Relaxed structures from a DFT study of an O vacancy near the interface of orthorhombic Hf0.5Zr0.5O2(100) on amorphous SiO2

They can include metastable forms and reference structures, such as a clean host or a free molecule. Learned potentials proposed many of the starting structures, and made any amorphous part.

A reaction's end (HHf25O173Si37Zr25, charge +1), relaxed in r2SCAN:
261
Lattice="11.3069 0 0 0.0483 11.343 0 0 0 25.8547" pbc="T T T"
O 11.172 10.276 0.022
O 6.723 1.064 0.157
O 2.865 6.006 0.15
O 4.936 7.649 0.208
O 7.255 8.835 0.246
O 9.296 1.878 0.28
O 0.33 6.772 0.307
O 4.864 4.101 0.402
O 2.433 10.913 0.363
Zr 2.421 1.837 0.939
Zr 9.107 4.114 0.93
Hf 1.083 4.965 0.923
Hf 3.545 9.286 1.026
Zr 11.289 8.605 1.167
Zr 4.64 5.838 1.27
Zr 6.826 10.687 1.261
Hf 10.46 0.608 1.425
Hf 5.909 2.769 1.354
Hf 8.226 7.393 1.385
O 8.793 10.732 1.738
O 4.25 1.584 1.774
O 10.912 3.679 1.817
O 6.591 6.185 1.843
O 1.856 8.435 1.868
O 7.69 3.313 2.426
O 2.027 3.407 2.439
O 5.318 10.082 2.4
O 0.932 1.088 2.457
O 9.912 7.922 2.545
O 8.894 5.603 2.573
O 4.163 7.913 2.637
O 6.486 1.016 2.746
O 3.219 5.58 2.656
O 11.041 10.229 2.671
O 0.704 6.114 2.927
O 5.291 4.009 3.01
O 7.483 8.663 2.962
O 3.008 10.723 3.03
O 9.785 1.608 3.111
Zr 4.595 0.502 3.607
Zr 0.261 2.853 3.604
Zr 7.057 5.106 3.635
Zr 2.426 7.319 3.592
Zr 9.269 9.695 3.703
Hf 5.646 8.586 3.943
Hf 7.948 1.809 4.014
Hf 3.428 4.07 4.006
Hf 10.305 6.296 3.994
Hf 1.251 10.891 3.965
O 3.494 1.978 4.462
O 10.327 4.235 4.509
O 5.818 6.524 4.457
O 1.248 8.793 4.481
O 8.088 11.092 4.531
O 0.511 1.286 5.036
O 9.574 8.087 5.048
O 5.067 10.334 5.03
O 7.295 3.553 5.064
O 2.753 5.807 5.117
O 1.678 3.553 5.232
O 8.466 5.828 5.211
O 3.941 8.079 5.243
O 10.705 10.387 5.25
O 6.187 1.29 5.349
O 4.68 4.24 5.718
O 0.182 6.509 5.71
O 6.958 8.806 5.677
O 2.46 11.076 5.724
O 9.169 2.014 5.764
Zr 0.099 8.622 6.225
Zr 2.318 1.805 6.283
Zr 9.11 4.085 6.285
Zr 4.573 6.335 6.26
Zr 6.862 10.883 6.284
Hf 10.386 0.64 6.592
Hf 1.367 5.128 6.65
Hf 8.116 7.414 6.576
Hf 3.644 9.674 6.582
Hf 5.861 2.877 6.663
O 6.431 6.22 7.097
O 1.943 8.52 7.106
O 4.146 1.728 7.199
O 10.947 3.953 7.169
O 8.699 10.839 7.185
O 0.831 1.143 7.616
O 9.904 7.948 7.637
O 7.636 3.426 7.729
O 3.149 5.655 7.697
O 5.396 10.231 7.657
O 8.782 5.691 7.847
O 4.282 7.977 7.845
O 11.115 10.208 7.766
O 2.001 3.392 7.941
O 6.535 1.148 8.006
O 0.75 6.252 8.348
O 7.514 8.548 8.338
O 5.248 3.959 8.428
O 3.075 10.8 8.384
O 9.758 1.693 8.46
Zr 9.329 9.692 8.787
Zr 6.944 5.233 8.914
Zr 2.492 7.435 8.871
Zr 4.75 0.628 8.976
Zr 0.183 2.883 8.957
Hf 1.232 10.852 9.142
Hf 10.213 6.413 9.189
Hf 5.662 8.715 9.216
Hf 7.925 1.962 9.345
Hf 3.426 4.054 9.342
O 1.19 8.788 9.632
O 5.71 6.64 9.672
O 10.303 4.348 9.823
O 3.55 1.972 10
O 0.62 1.221 10.141
O 2.729 5.837 10.261
O 9.598 8.162 10.251
O 10.664 10.417 10.315
O 5.173 10.454 10.304
O 7.301 3.72 10.42
O 8.431 5.97 10.423
H 7.659 9.648 10.419
O 3.889 8.221 10.514
O 1.609 3.556 10.63
O 6.224 1.483 10.667
O 11.315 6.561 11.023
O 7.081 8.972 10.961
O 9.149 2.19 11.132
O 4.666 4.327 11.051
O 2.258 10.855 11.125
Zr 4.46 6.432 11.44
Zr 0.148 8.69 11.44
Zr 2.185 1.583 11.529
Zr 9.05 4.264 11.505
Hf 10.055 0.44 11.673
Zr 6.68 11.093 11.788
Hf 1.248 5.288 11.868
Hf 8.327 7.504 11.893
Hf 5.893 3.099 12.139
O 6.407 6.411 12.141
O 1.844 8.248 12.273
Hf 3.366 9.53 12.305
O 10.874 4.006 12.52
O 8.474 11.146 12.525
O 0.297 1.507 12.645
O 3.023 5.848 12.845
O 9.947 8.169 12.916
O 10.982 10.331 12.934
O 3.454 1.032 12.997
O 8.802 5.802 13.028
O 6.045 1.315 13.192
O 4.642 7.797 13.155
O 5.147 10.427 13.158
O 1.901 3.328 13.283
O 7.446 3.83 13.253
Si 0.294 2.904 13.441
O 7.319 8.32 13.501
O 4.531 3.472 13.596
Si 6.126 7.277 13.555
Si 4.747 0.538 13.85
O 0.808 5.895 13.779
Si 10.368 9.29 14.041
Si 7.812 5.167 14.182
O 2.706 9.904 14.157
Si 2.287 6.166 14.335
Si 3.161 3.553 14.412
O 6.495 6.066 14.61
O 0.339 8.746 14.838
O 11.037 2.715 14.889
O 9.221 9.612 15.131
O 2.889 4.932 15.197
O 2.575 7.489 15.189
Si 1.907 8.97 15.192
O 4.726 0.698 15.466
O 2.844 2.388 15.492
O 8.684 4.987 15.518
O 0.356 0.299 15.967
Si 11.057 1.773 16.206
Si 4.068 1.871 16.414
O 9.528 7.358 16.44
O 9.501 1.584 16.593
O 5.032 3.185 16.564
Si 9.229 8.949 16.635
Si 9.418 5.775 16.749
O 1.824 9.59 16.701
O 10.812 5.01 17.057
Si 0.565 10.51 17.148
O 0.546 2.625 17.323
O 7.483 3.081 17.322
O 7.806 9.149 17.431
O 10.478 9.681 17.388
Si 6.031 3.596 17.775
O 3.632 1.433 17.911
Si 8.687 2.172 17.858
Si 11.086 3.806 18.128
O 8.644 5.583 18.135
O 6.101 5.171 18.171
O 0.82 0.003 18.5
O 8.067 0.936 18.674
O 9.729 3.095 18.703
Si 7.086 8.918 18.901
Si 7.345 5.817 19.031
O 5.555 2.752 19.068
O 5.469 9.058 19.171
O 0.676 4.319 19.339
O 7.328 7.389 19.32
Si 4.242 1.861 19.374
O 1.271 6.901 19.678
O 7.793 9.962 19.912
Si 8.445 0.068 19.979
Si 0.318 10.956 19.971
O 4.701 0.533 20.144
O 0.558 9.378 20.067
O 10.07 11.255 20.083
O 3.289 2.668 20.422
O 7.481 5.057 20.443
Si 1.16 5.437 20.367
O 3.087 8.723 20.398
Si 1.55 8.235 20.562
Si 4.693 8.787 20.595
O 2.627 5.113 20.934
O 0.996 0.448 21.129
O 5.079 4.381 21.207
O 7.98 0.896 21.26
O 5.196 7.432 21.336
Si 3.569 3.926 21.442
Si 4.688 0.149 21.722
Si 6.582 4.616 21.709
O 0.17 5.523 21.651
O 5.071 9.924 21.692
O 1.078 7.937 22.091
O 7.203 3.252 22.286
O 3.263 0.4 22.382
Si 7.231 1.654 22.433
Si 1.693 0.653 22.554
O 5.745 1.039 22.56
O 6.5 5.768 22.848
Si 0.447 6.62 22.816
Si 5.464 7.017 22.881
O 3.385 3.689 23.042
O 1.405 2.135 23.144
O 4.082 6.678 23.64
O 10.395 6.775 23.671
O 6.169 8.22 23.733
O 1.213 10.925 23.663
O 8.091 1.384 23.785
O 1.602 6.194 23.852
Si 2.515 2.851 24.124
Si 2.816 6.934 24.646
O 3.312 1.731 24.961
O 2.644 8.466 25.147
Si 5.878 8.676 25.235
Si 1.127 11.103 25.248
Si 7.92 1.898 25.278
Si 10.182 6.441 25.255
O 1.87 3.58 25.481
O 10.677 4.789 25.507
O 7.428 3.401 25.638
O 5.203 10.101 25.621
O 0.587 1.228 25.782
O 8.635 5.896 25.806
O 9.676 7.987 25.847

A reaction's end (HHf25O173Si37Zr25, charge +1), relaxed in r2SCAN:
261
Lattice="11.3069 0 0 0.0483 11.343 0 0 0 25.8547" pbc="T T T"
O 11.181 10.266 0.025
O 6.729 1.05 0.154
O 2.864 5.998 0.154
O 4.935 7.641 0.211
O 7.255 8.825 0.242
O 9.302 1.865 0.277
O 0.329 6.763 0.308
O 4.866 4.091 0.401
O 2.441 10.908 0.371
Zr 2.426 1.829 0.939
Zr 9.109 4.103 0.927
Hf 1.083 4.955 0.921
Hf 3.547 9.279 1.038
Zr 11.29 8.594 1.169
Zr 4.641 5.827 1.272
Zr 6.831 10.676 1.263
Hf 10.466 0.597 1.425
Hf 5.912 2.757 1.351
Hf 8.227 7.384 1.383
O 8.797 10.722 1.736
O 4.255 1.571 1.775
O 10.915 3.667 1.812
O 6.592 6.178 1.844
O 1.855 8.43 1.874
O 7.694 3.302 2.42
O 2.032 3.399 2.433
O 5.322 10.075 2.407
O 0.939 1.074 2.457
O 9.912 7.911 2.544
O 8.898 5.593 2.567
O 4.161 7.906 2.643
O 6.492 1.005 2.743
O 3.225 5.572 2.66
O 11.04 10.22 2.679
O 0.708 6.103 2.924
O 5.296 3.998 3.007
O 7.484 8.66 2.956
O 3.013 10.708 3.038
O 9.79 1.599 3.107
Zr 4.603 0.492 3.611
Zr 0.265 2.841 3.598
Zr 7.063 5.097 3.632
Zr 2.422 7.313 3.599
Zr 9.269 9.683 3.704
Hf 5.649 8.577 3.947
Hf 7.955 1.798 4.01
Hf 3.436 4.062 4.004
Hf 10.309 6.285 3.994
Hf 1.257 10.868 3.973
O 3.492 1.967 4.457
O 10.33 4.222 4.502
O 5.824 6.516 4.457
O 1.244 8.78 4.491
O 8.096 11.084 4.537
O 0.513 1.272 5.035
O 9.574 8.076 5.04
O 5.065 10.324 5.043
O 7.299 3.538 5.054
O 2.765 5.797 5.12
O 1.677 3.546 5.219
O 8.472 5.814 5.204
O 3.942 8.067 5.248
O 6.185 1.276 5.338
O 10.709 10.371 5.27
O 4.686 4.228 5.719
O 0.19 6.502 5.706
O 6.963 8.8 5.664
O 2.463 11.063 5.734
O 9.175 2 5.758
Zr 2.302 1.795 6.263
Zr 9.116 4.071 6.281
Zr 4.588 6.33 6.267
Zr 0.074 8.612 6.254
Zr 6.865 10.872 6.287
Hf 10.374 0.618 6.601
Hf 1.385 5.127 6.639
Hf 8.127 7.409 6.571
Hf 3.649 9.651 6.589
Hf 5.875 2.862 6.651
O 6.44 6.203 7.095
O 1.937 8.527 7.116
O 4.143 1.704 7.181
O 10.962 3.97 7.163
O 8.685 10.844 7.197
O 0.835 1.115 7.613
O 9.899 7.92 7.616
O 7.624 3.418 7.706
O 3.166 5.65 7.703
O 5.389 10.232 7.696
O 8.786 5.666 7.833
O 11.035 10.198 7.828
O 2.018 3.385 7.921
O 4.309 7.977 7.852
O 6.538 1.125 7.992
O 0.784 6.248 8.34
O 7.507 8.572 8.287
O 9.77 1.754 8.425
O 5.241 3.936 8.428
O 3.065 10.761 8.41
Zr 4.701 0.62 8.902
Zr 0.204 2.879 8.935
Zr 6.937 5.204 8.897
Zr 2.529 7.447 8.864
Zr 9.208 9.741 8.89
Hf 10.244 6.391 9.133
Hf 1.194 10.824 9.146
Hf 7.971 1.918 9.341
Hf 3.43 4.047 9.343
Hf 5.708 8.753 9.285
O 1.203 8.766 9.64
O 5.717 6.632 9.676
O 10.317 4.323 9.819
O 3.464 1.942 9.949
O 0.577 1.207 10.133
O 9.651 8.111 10.194
O 2.745 5.85 10.266
O 7.323 3.711 10.43
O 8.443 5.94 10.375
O 10.654 10.365 10.364
O 6.039 1.686 10.511
O 3.928 8.27 10.519
O 5.304 10.563 10.457
O 1.607 3.557 10.623
O 7.168 8.864 10.822
H 5.798 0.835 10.91
O 11.315 6.534 11.023
O 4.673 4.33 11.07
O 2.196 10.833 11.123
O 9.117 2.181 11.169
Zr 4.457 6.459 11.428
Zr 0.162 8.664 11.439
Zr 2.157 1.56 11.504
Zr 9.074 4.251 11.485
Hf 10.014 0.421 11.677
Hf 8.35 7.471 11.738
Hf 1.26 5.277 11.859
Hf 5.907 3.125 12.168
O 6.425 6.463 12.152
Zr 6.822 10.384 12.163
O 1.871 8.233 12.274
Hf 3.306 9.596 12.373
O 10.884 3.997 12.519
O 0.28 1.494 12.63
O 8.526 11.094 12.678
O 3.046 5.83 12.849
O 3.445 0.907 12.948
O 9.873 8.203 12.866
O 11.017 10.309 12.947
O 6.055 1.216 12.994
O 8.824 5.829 12.988
O 4.624 7.819 13.15
O 1.907 3.288 13.275
O 7.404 3.901 13.311
O 7.209 8.572 13.329
Si 0.292 2.883 13.431
O 5.117 10.349 13.374
Si 6.132 7.378 13.511
O 4.522 3.377 13.617
Si 4.785 0.568 13.806
O 0.82 5.873 13.771
Si 10.339 9.28 14.021
Si 7.853 5.247 14.175
O 2.6 9.902 14.197
Si 2.295 6.148 14.329
Si 3.143 3.522 14.417
O 6.634 6.287 14.622
O 0.275 8.667 14.832
O 11.051 2.71 14.886
O 9.183 9.581 15.118
O 2.898 4.911 15.189
O 2.555 7.469 15.195
Si 1.833 8.925 15.211
O 4.807 0.802 15.415
O 2.831 2.368 15.508
O 8.706 5.022 15.514
O 0.346 0.293 15.975
Si 11.053 1.771 16.204
Si 4.094 1.9 16.407
O 9.529 7.368 16.477
O 9.492 1.596 16.577
O 5.009 3.245 16.58
Si 9.201 8.954 16.639
O 1.748 9.536 16.722
Si 9.427 5.785 16.769
O 10.818 5.013 17.069
Si 0.531 10.51 17.162
O 0.538 2.62 17.326
O 7.474 3.096 17.304
O 7.768 9.146 17.42
O 10.423 9.718 17.394
Si 8.675 2.181 17.842
Si 6.032 3.622 17.781
O 3.68 1.418 17.897
Si 11.081 3.8 18.133
O 8.648 5.578 18.15
O 6.107 5.193 18.187
O 0.856 11.341 18.509
O 8.056 0.943 18.656
O 9.717 3.095 18.696
Si 7.068 8.92 18.902
O 5.574 2.762 19.068
Si 7.354 5.828 19.051
O 5.45 9.038 19.169
O 7.345 7.401 19.336
Si 4.267 1.858 19.367
O 0.668 4.302 19.351
O 1.255 6.889 19.679
O 7.764 9.98 19.9
Si 8.429 0.08 19.967
Si 0.299 10.947 19.979
O 4.732 0.536 20.142
O 0.537 9.368 20.064
O 10.051 11.251 20.078
O 3.301 2.663 20.404
Si 1.155 5.426 20.372
O 3.069 8.714 20.394
O 7.485 5.062 20.459
Si 1.532 8.226 20.56
Si 4.675 8.774 20.595
O 2.625 5.104 20.928
O 0.974 0.433 21.14
O 7.97 0.917 21.243
O 5.078 4.383 21.204
O 5.181 7.423 21.338
Si 3.57 3.917 21.434
Si 4.691 0.144 21.719
Si 6.578 4.616 21.719
O 0.169 5.51 21.659
O 5.053 9.915 21.687
O 1.066 7.93 22.09
O 7.189 3.25 22.3
O 3.259 0.409 22.359
Si 7.228 1.652 22.436
Si 1.69 0.645 22.555
O 5.748 1.02 22.57
Si 0.442 6.612 22.82
O 6.492 5.768 22.857
Si 5.453 7.015 22.885
O 3.383 3.674 23.032
O 1.4 2.126 23.145
O 4.075 6.673 23.645
O 10.389 6.767 23.672
O 6.157 8.222 23.732
O 1.23 10.912 23.668
O 8.097 1.375 23.78
O 1.598 6.192 23.856
Si 2.514 2.842 24.121
Si 2.811 6.931 24.653
O 3.313 1.721 24.956
O 2.641 8.461 25.157
Si 5.874 8.67 25.238
Si 7.926 1.885 25.276
Si 10.181 6.433 25.256
Si 1.137 11.093 25.253
O 1.873 3.573 25.476
O 10.678 4.78 25.504
O 7.432 3.388 25.633
O 5.201 10.094 25.63
O 0.593 1.219 25.781
O 8.634 5.886 25.804
O 9.676 7.979 25.847

A reaction's end (HHf25O173Si37Zr25, charge +1), relaxed in r2SCAN:
261
Lattice="11.3069 0 0 0.0483 11.343 0 0 0 25.8547" pbc="T T T"
O 11.172 10.274 0.029
O 6.723 1.058 0.16
O 2.865 6.004 0.153
O 4.938 7.646 0.211
O 7.256 8.833 0.247
O 9.296 1.873 0.282
O 0.33 6.769 0.311
O 4.861 4.097 0.409
O 2.433 10.911 0.367
Zr 2.421 1.834 0.944
Zr 9.108 4.11 0.932
Hf 1.083 4.962 0.927
Hf 3.545 9.283 1.03
Zr 11.287 8.601 1.172
Zr 4.638 5.835 1.274
Zr 6.826 10.683 1.266
Hf 10.459 0.605 1.431
Hf 5.908 2.764 1.357
Hf 8.225 7.388 1.386
O 8.793 10.729 1.741
O 4.248 1.579 1.781
O 10.913 3.675 1.822
O 6.59 6.18 1.847
O 1.855 8.435 1.873
O 7.689 3.309 2.429
O 2.027 3.403 2.444
O 5.314 10.081 2.404
O 0.932 1.082 2.466
O 9.909 7.917 2.547
O 8.896 5.598 2.572
O 4.161 7.908 2.638
O 6.485 1.012 2.748
O 3.219 5.576 2.663
O 11.037 10.225 2.681
O 0.705 6.112 2.93
O 5.29 4.002 3.016
O 7.48 8.664 2.958
O 3.005 10.718 3.04
O 9.785 1.607 3.116
Zr 4.593 0.501 3.613
Zr 0.264 2.844 3.609
Zr 7.055 5.102 3.636
Zr 2.424 7.319 3.597
Zr 9.266 9.689 3.706
Hf 5.642 8.584 3.945
Hf 7.947 1.806 4.016
Hf 3.427 4.067 4.013
Hf 10.306 6.291 3.995
Hf 1.25 10.882 3.977
O 3.488 1.973 4.469
O 10.331 4.228 4.515
O 5.816 6.522 4.46
O 1.241 8.784 4.49
O 8.089 11.09 4.531
O 0.506 1.278 5.05
O 9.573 8.079 5.045
O 5.062 10.332 5.039
O 7.296 3.548 5.07
O 2.751 5.806 5.124
O 1.677 3.547 5.239
O 8.466 5.817 5.2
O 3.936 8.08 5.248
O 6.18 1.288 5.344
O 10.704 10.377 5.267
O 4.677 4.238 5.724
O 0.176 6.504 5.719
O 6.957 8.803 5.662
O 2.458 11.068 5.734
O 9.165 2.004 5.771
Zr 0.092 8.618 6.243
Zr 2.311 1.794 6.29
Zr 9.117 4.078 6.281
Zr 4.571 6.341 6.269
Zr 6.854 10.879 6.277
Hf 10.371 0.624 6.61
Hf 8.116 7.407 6.556
Hf 3.652 9.67 6.604
Hf 5.858 2.875 6.66
Hf 1.372 5.125 6.653
O 6.433 6.206 7.093
O 1.937 8.535 7.123
O 4.145 1.723 7.199
O 10.952 3.955 7.178
O 8.681 10.821 7.186
O 0.824 1.126 7.636
O 9.888 7.956 7.633
O 7.637 3.425 7.738
O 3.152 5.65 7.704
O 5.406 10.231 7.678
O 8.789 5.685 7.828
O 11.06 10.195 7.81
O 2.001 3.383 7.949
O 4.287 7.974 7.853
O 6.539 1.15 7.998
O 0.761 6.264 8.343
O 7.511 8.541 8.291
O 9.758 1.712 8.449
O 5.251 3.946 8.432
O 3.06 10.809 8.391
Zr 9.248 9.66 8.818
Zr 6.945 5.234 8.906
Zr 2.509 7.439 8.878
Zr 4.753 0.63 8.972
Zr 0.181 2.88 8.962
Hf 1.215 10.842 9.15
Hf 10.224 6.395 9.171
Hf 7.925 1.983 9.329
Hf 3.433 4.048 9.348
Hf 5.701 8.713 9.275
O 1.195 8.795 9.644
O 5.706 6.626 9.673
O 10.305 4.351 9.82
H 8.211 11.306 9.761
O 3.557 1.968 10.005
O 0.587 1.209 10.18
O 9.634 8.13 10.212
O 2.735 5.827 10.264
O 10.606 10.415 10.33
O 5.131 10.454 10.305
O 7.302 3.709 10.426
O 8.416 5.978 10.396
O 3.886 8.206 10.529
O 1.61 3.545 10.633
O 6.268 1.406 10.657
O 7.115 9.027 10.843
O 11.324 6.551 11.018
O 9.182 2.191 11.113
O 4.676 4.303 11.064
O 2.236 10.856 11.143
Zr 4.462 6.413 11.449
Zr 0.132 8.678 11.436
Zr 2.209 1.583 11.539
Zr 9.05 4.291 11.506
Hf 10.162 0.489 11.688
Hf 8.258 7.59 11.8
Zr 6.673 10.927 11.761
Hf 1.255 5.286 11.868
Hf 5.923 3.05 12.138
O 6.405 6.459 12.133
O 1.824 8.238 12.28
Hf 3.344 9.516 12.317
O 8.504 11.145 12.351
O 10.881 4.003 12.517
O 0.352 1.519 12.702
O 3.025 5.851 12.85
O 9.891 8.22 12.869
O 3.491 1.038 12.986
O 8.795 5.852 12.983
O 10.991 10.357 12.957
O 6.095 1.279 13.19
O 7.449 3.866 13.235
O 4.619 7.803 13.162
O 5.147 10.413 13.158
O 1.931 3.349 13.284
O 7.274 8.425 13.439
Si 0.325 2.938 13.463
Si 6.125 7.335 13.541
O 4.569 3.458 13.604
Si 4.785 0.541 13.842
O 0.814 5.872 13.79
Si 10.342 9.298 14.025
Si 7.828 5.218 14.149
O 2.679 9.9 14.159
Si 2.29 6.16 14.343
Si 3.196 3.558 14.413
O 6.531 6.14 14.598
O 0.306 8.722 14.816
O 11.061 2.758 14.909
O 9.198 9.622 15.119
O 2.924 4.937 15.199
O 2.553 7.488 15.195
Si 1.87 8.962 15.186
O 4.737 0.692 15.46
O 2.857 2.389 15.485
O 8.697 5.013 15.486
O 0.357 0.323 15.97
Si 11.07 1.8 16.215
Si 4.077 1.863 16.41
O 9.521 7.375 16.441
O 9.511 1.616 16.593
O 5.04 3.177 16.564
Si 9.21 8.964 16.626
Si 9.413 5.789 16.735
O 1.783 9.585 16.694
O 10.806 5.026 17.059
Si 0.544 10.526 17.147
O 0.556 2.645 17.338
O 7.488 3.093 17.333
O 7.785 9.159 17.419
O 10.449 9.711 17.38
Si 6.03 3.595 17.78
O 3.636 1.427 17.907
Si 8.697 2.19 17.864
Si 11.088 3.828 18.134
O 8.624 5.588 18.111
O 6.085 5.17 18.177
O 0.803 0.013 18.501
O 8.089 0.943 18.674
O 9.735 3.113 18.713
Si 7.078 8.925 18.895
Si 7.335 5.823 19.022
O 5.557 2.743 19.068
O 5.464 9.068 19.177
O 0.683 4.342 19.34
O 7.321 7.395 19.309
Si 4.24 1.856 19.372
O 1.3 6.914 19.689
O 7.797 9.966 19.901
Si 8.449 0.071 19.981
Si 0.317 10.959 19.977
O 4.692 0.529 20.147
O 0.56 9.381 20.06
O 10.071 11.256 20.111
O 3.29 2.668 20.421
O 7.482 5.067 20.435
Si 1.174 5.45 20.374
O 3.091 8.755 20.425
Si 1.558 8.25 20.574
Si 4.7 8.801 20.607
O 2.635 5.112 20.946
O 1.007 0.445 21.131
O 5.087 4.372 21.21
O 7.965 0.894 21.258
O 5.194 7.439 21.34
Si 3.576 3.921 21.446
Si 4.692 0.156 21.728
Si 6.59 4.62 21.705
O 0.175 5.538 21.65
O 5.098 9.935 21.702
O 1.075 7.953 22.1
O 7.224 3.261 22.281
O 3.266 0.388 22.394
Si 7.231 1.664 22.433
Si 1.697 0.649 22.559
O 5.737 1.068 22.558
O 6.505 5.772 22.844
Si 0.448 6.63 22.82
Si 5.465 7.018 22.883
O 3.392 3.683 23.046
O 1.411 2.132 23.147
O 4.086 6.674 23.645
O 10.395 6.775 23.675
O 6.169 8.22 23.736
O 1.209 10.925 23.669
O 8.087 1.385 23.785
O 1.604 6.2 23.852
Si 2.52 2.849 24.128
Si 2.819 6.934 24.649
O 3.315 1.729 24.968
O 2.647 8.465 25.151
Si 5.878 8.674 25.239
Si 7.919 1.894 25.28
Si 10.183 6.438 25.259
Si 1.126 11.101 25.254
O 1.872 3.578 25.484
O 10.679 4.786 25.511
O 7.426 3.397 25.642
O 5.202 10.098 25.627
O 0.587 1.227 25.788
O 8.635 5.891 25.807
O 9.676 7.984 25.85
